Relaxed crystal structures

InGaP2 (P-4m2), relaxed in B3LYP:
{"group": "P-4m2", "cell": {"a": 4.061, "c": 5.789}, "sites": [["In", "1a", 0, 0, 0], ["Ga", "1c", 0.5, 0.5, 0.5], ["P", "2g", 0, 0.5, 0.2697]]}

In2AsP (P-4m2), relaxed in B3LYP:
{"group": "P-4m2", "cell": {"a": 4.309, "c": 6.089}, "sites": [["In", "2g", 0, 0.5, 0.2579], ["As", "1a", 0, 0, 0], ["P", "1c", 0.5, 0.5, 0.5]]}

InP (F-43m), relaxed in B3LYP:
{"group": "F-43m", "cell": {"a": 5.983}, "sites": [["In", "4a", 0, 0, 0], ["P", "4c", 0.25, 0.25, 0.25]]}

In4AsP3 (Amm2), relaxed in B3LYP:
{"group": "Amm2", "cell": {"a": 4.275, "b": 8.548, "c": 12.052}, "sites": [["In", "2a", 0, 0, 0], ["In", "2a", 0, 0, 0.4953], ["In", "4e", 0.5, 0.2458, 0.2438], ["As", "2b", 0.5, 0, 0.8705], ["P", "2b", 0.5, 0, 0.3706], ["P", "4d", 0, 0.2496, 0.6207]]}

InGaAs2 (P-4m2), relaxed in B3LYP:
{"group": "P-4m2", "cell": {"a": 4.227, "c": 6.001}, "sites": [["In", "1a", 0, 0, 0], ["Ga", "1c", 0.5, 0.5, 0.5], ["As", "2g", 0, 0.5, 0.2687]]}

GaP (F-43m), relaxed in B3LYP:
{"group": "F-43m", "cell": {"a": 5.533}, "sites": [["Ga", "4a", 0, 0, 0], ["P", "4c", 0.25, 0.25, 0.25]]}

GaAlP2 (P-4m2), relaxed in B3LYP:
{"group": "P-4m2", "cell": {"a": 3.908, "c": 5.52}, "sites": [["Ga", "1a", 0, 0, 0], ["Al", "1c", 0.5, 0.5, 0.5], ["P", "2g", 0, 0.5, 0.2522]]}

InPS4 (I-4), relaxed in B3LYP:
{"group": "I-4", "cell": {"a": 5.943, "c": 9.294}, "sites": [["In", "2a", 0, 0, 0], ["P", "2c", 0, 0.5, 0.25], ["S", "8g", 0.1991, 0.283, 0.3676]]}

InGaO3 (P63/mmc), relaxed in B3LYP:
{"group": "P6_3/mmc", "cell": {"a": 3.344, "c": 12.173}, "sites": [["In", "2a", 0, 0, 0], ["Ga", "2c", "1/3", "2/3", 0.25], ["O", "2b", 0, 0, 0.25], ["O", "4f", "1/3", "2/3", 0.0873]]}

InPO4 (Cmcm), relaxed in B3LYP:
{"group": "Cmcm", "cell": {"a": 5.358, "b": 8.172, "c": 6.911}, "sites": [["In", "4a", 0, 0, 0], ["P", "4c", 0, 0.3479, 0.25], ["O", "8f", 0, 0.2483, 0.0651], ["O", "8g", 0.2381, 0.4596, 0.25]]}

GaPO4 (C2221), relaxed in B3LYP:
{"group": "C222_1", "cell": {"a": 7.182, "b": 7.237, "c": 7.132}, "sites": [["Ga", "4a", 0.197, 0, 0], ["P", "4b", 0, 0.3045, 0.25], ["O", "8c", 0.0432, 0.1868, 0.0768], ["O", "8c", 0.168, 0.427, 0.2963]]}
